Relaxed structures: P-4m2 InGaP2(112) [zincblende (110)] on F-43m ErNiSb(110)

2 cells of InGaP2(112) on 3 of ErNiSb(110), with [11-1] along [1-1-2]; the film is strained by −3.9% and −4.5% in the plane and +3.1% along its normal. The learned potential PET-MAD placed the film on the substrate, for up to three pairs of terminations. DFT then relaxed up to 6 Å on each side of the interface, with the rest of the substrate held and the rest of the film rigid, and the same atoms of each slab alone.

The interface (30 Er, 22 Ga, 22 In, 30 Ni, 44 P and 30 Sb atoms), relaxed in r2SCAN+rVV10:
178
Lattice="4.4206 6.2516 0 -8.8411 6.2516 0 0 0 57.6" pbc="T T F"
Sb -6.631 6.313 7.003
Sb -2.211 6.313 7.003
Sb 2.21 6.313 7.003
Er -2.213 3.178 7.058
Er 2.207 3.178 7.058
Er -2.213 9.43 7.058
Ni -0.004 1.495 7.255
Ni -4.424 7.746 7.255
Ni -0.004 7.746 7.255
Er 0 0.001 9.329
Sb -4.423 3.139 9.304
Sb -0.002 3.139 9.304
Ni -2.211 4.662 9.323
Ni 2.21 4.663 9.323
Er -4.42 6.253 9.329
Er 0 6.253 9.329
Sb -4.423 9.39 9.304
Ni -2.211 10.914 9.323
Ni 0 1.563 11.568
Er -2.21 3.126 11.568
Er 2.21 3.126 11.568
Sb -6.631 6.252 11.568
Sb -2.21 6.252 11.568
Sb 2.21 6.252 11.568
Ni -4.421 7.814 11.568
Ni 0 7.815 11.568
Er -2.21 9.377 11.568
Er 0 0 13.779
Sb -4.421 3.126 13.779
Sb 0 3.126 13.779
Ni -6.631 4.689 13.779
Ni -2.21 4.689 13.779
Ni 2.21 4.689 13.779
Er -4.421 6.252 13.779
Er 0 6.252 13.779
Sb -4.421 9.377 13.779
Ni 0 1.563 15.989
Er -2.21 3.126 15.989
Er 2.21 3.126 15.989
Sb -6.631 6.252 15.989
Sb -2.21 6.252 15.989
Sb 2.21 6.252 15.989
Ni -4.421 7.814 15.989
Ni 0 7.815 15.989
Er -2.21 9.377 15.989
Er 0 0 18.199
Sb -4.421 3.126 18.199
Sb 0 3.126 18.199
Ni -6.631 4.689 18.199
Ni -2.21 4.689 18.199
Ni 2.21 4.689 18.199
Er -4.421 6.252 18.199
Er 0 6.252 18.199
Sb -4.421 9.377 18.199
Ni 0 1.563 20.409
Er -2.21 3.126 20.409
Er 2.21 3.126 20.409
Sb -6.631 6.252 20.409
Sb -2.21 6.252 20.409
Sb 2.21 6.252 20.409
Ni -4.421 7.814 20.409
Ni 0 7.815 20.409
Er -2.21 9.377 20.409
Sb 0.006 3.115 22.596
Ni -6.614 4.682 22.609
Ni -2.199 4.685 22.616
Ni 2.206 4.69 22.606
Er -4.389 6.247 22.624
Sb -4.406 9.368 22.622
Sb 0.005 9.37 22.632
Er -4.421 12.49 22.633
Er -0.017 6.253 22.651
Ni -0.004 1.523 24.836
Er -2.158 3.099 24.792
Er 2.185 3.103 24.794
Sb 2.161 6.23 24.844
Sb -6.569 6.28 24.826
Ni -4.382 7.79 24.829
Er -2.187 9.414 24.842
Sb -2.21 6.251 24.931
Ni -0.004 7.815 24.938
Sb -4.321 3.255 26.896
Ni 2.093 4.68 26.876
Sb -4.329 9.397 26.865
Ni -2.216 4.683 27.012
Er -4.441 12.4 27.008
Sb -0.045 3.083 27.05
Er 0.02 6.242 27.309
Er -4.625 6.403 27.351
Ni -2.16 10.482 28
P -2.529 5.474 29.055
In 2.625 4.596 29.312
P -6.043 8.252 29.329
In -2.41 8.083 29.356
P 0.19 8.292 29.4
Ga 0.582 1.468 29.54
P -3.625 11.521 29.459
Ga -4.701 4.407 29.666
P -0.892 2.223 31.249
In -1.081 4.752 31.209
Ga 1.378 7.577 31.421
P 1.411 5.261 31.479
In -5.358 7.704 31.639
P -5.35 5.231 31.723
Ga -3.138 10.861 31.716
P -3.029 8.546 31.758
P 0.311 8.337 33.437
In 0.083 1.615 33.526
Ga 2.336 4.592 33.573
P -1.802 5.377 33.612
Ga -1.921 7.696 33.627
P -4.327 11.635 33.551
In -4.114 4.542 33.728
P -6.383 8.539 33.746
P 1.336 5.307 35.572
P -3.085 8.433 35.572
Ga -0.873 4.613 35.67
Ga -5.293 7.739 35.67
In 1.282 7.77 35.677
In -3.138 10.896 35.677
P -0.801 2.301 35.774
P -5.222 5.427 35.774
P -1.965 5.327 37.641
P -6.386 8.453 37.641
Ga 0.247 1.508 37.738
Ga -4.174 4.634 37.738
In 2.402 4.665 37.745
In -2.019 7.791 37.745
P 0.318 8.573 37.843
P -4.102 11.699 37.843
P -0.846 2.222 39.709
P -5.266 5.348 39.709
In -0.899 4.685 39.813
In -5.32 7.811 39.813
Ga 1.366 7.78 39.806
Ga -3.054 10.906 39.806
P 1.438 5.468 39.911
P -2.983 8.593 39.911
P 0.274 8.494 41.777
P -4.147 11.62 41.777
In 0.22 1.58 41.882
In -4.2 4.706 41.882
Ga 2.486 4.675 41.875
Ga -1.935 7.8 41.875
P -1.863 5.488 41.979
P -6.284 8.614 41.979
P 1.393 5.389 43.845
P -3.027 8.514 43.845
Ga -0.815 4.695 43.943
Ga -5.236 7.821 43.943
P -0.744 2.382 44.048
P -5.164 5.508 44.048
In 1.34 7.852 43.95
In -3.081 10.978 43.95
P -1.869 5.38 45.947
P -6.29 8.505 45.947
Ga 0.333 1.578 45.977
Ga -4.088 4.703 45.977
In 2.457 4.721 45.988
In -1.963 7.847 45.988
P 0.378 8.638 46.127
P -4.043 11.763 46.127
P -0.8 2.3 47.922
P -5.221 5.426 47.922
Ga 1.42 7.854 48.123
Ga -3.001 10.98 48.123
In -0.848 4.764 48.21
P 1.509 5.535 48.157
In -5.268 7.89 48.21
P -2.912 8.661 48.157
Ga 2.888 4.529 49.721
Ga -1.533 7.654 49.721
In 0.553 1.388 49.771
In -3.867 4.514 49.771
P 0.564 8.361 50.289
P -3.857 11.487 50.289
P -1.743 5.519 50.501
P -6.163 8.644 50.501

The strained slab of P-4m2 InGaP2(112) [zincblende (110)] alone (22 Ga, 22 In and 44 P atoms), relaxed in r2SCAN+rVV10:
88
Lattice="4.4206 6.2516 0 -8.8411 6.2516 0 0 0 34.56" pbc="T T F"
P -1.922 5.161 6.571
P -6.342 8.287 6.571
P 0.614 8.303 6.788
P -3.807 11.429 6.788
In 2.756 4.38 7.285
In -1.665 7.506 7.285
Ga 0.562 1.137 7.379
Ga -3.859 4.262 7.379
P -0.851 2.102 8.939
In -0.909 4.583 8.855
P -5.271 5.228 8.939
In -5.329 7.709 8.855
Ga 1.347 7.661 8.956
Ga -3.073 10.787 8.956
P 1.438 5.349 9.148
P -2.983 8.475 9.148
P 0.273 8.375 10.959
P -4.148 11.501 10.959
In 0.246 1.469 11.106
Ga 2.489 4.528 11.103
In -4.174 4.595 11.106
P -1.817 5.335 11.127
Ga -1.931 7.653 11.102
P -6.237 8.461 11.127
P 1.386 5.263 13.042
P -3.035 8.389 13.042
Ga -0.823 4.569 13.14
Ga -5.243 7.695 13.14
In 1.332 7.726 13.147
In -3.088 10.852 13.147
P -0.751 2.257 13.245
P -5.172 5.383 13.245
P -1.915 5.283 15.111
P -6.336 8.409 15.111
Ga 0.297 1.464 15.209
Ga -4.124 4.59 15.209
In 2.452 4.621 15.216
In -1.969 7.747 15.216
P 0.368 8.529 15.313
P -4.052 11.655 15.313
P -0.795 2.178 17.179
P -5.216 5.304 17.179
In -0.849 4.641 17.284
Ga 1.416 7.736 17.277
In -5.27 7.767 17.284
Ga -3.004 10.862 17.277
P 1.488 5.423 17.381
P -2.933 8.549 17.381
P 0.324 8.45 19.247
P -4.096 11.576 19.247
Ga 2.536 4.63 19.345
Ga -1.885 7.756 19.345
In 0.27 1.536 19.352
In -4.15 4.662 19.352
P -1.813 5.444 19.45
P -6.234 8.57 19.45
P 1.444 5.344 21.316
P -2.977 8.47 21.316
Ga -0.765 4.651 21.413
Ga -5.186 7.777 21.413
In 1.39 7.808 21.42
In -3.031 10.934 21.42
P -0.694 2.338 21.518
P -5.114 5.464 21.518
Ga 0.383 1.534 23.447
Ga -4.038 4.659 23.447
P -1.819 5.336 23.418
P -6.24 8.461 23.418
In 2.507 4.677 23.458
In -1.913 7.803 23.458
P 0.428 8.594 23.598
P -3.993 11.719 23.598
P -0.75 2.256 25.392
P -5.171 5.382 25.392
P 1.559 5.491 25.628
Ga 1.47 7.81 25.594
P -2.862 8.617 25.628
Ga -2.951 10.935 25.594
In -0.797 4.72 25.68
In -5.218 7.846 25.68
In 0.604 1.344 27.241
In -3.817 4.47 27.241
Ga 2.938 4.485 27.191
Ga -1.483 7.61 27.191
P 0.614 8.317 27.759
P -3.807 11.443 27.759
P -1.693 5.474 27.971
P -6.113 8.6 27.971
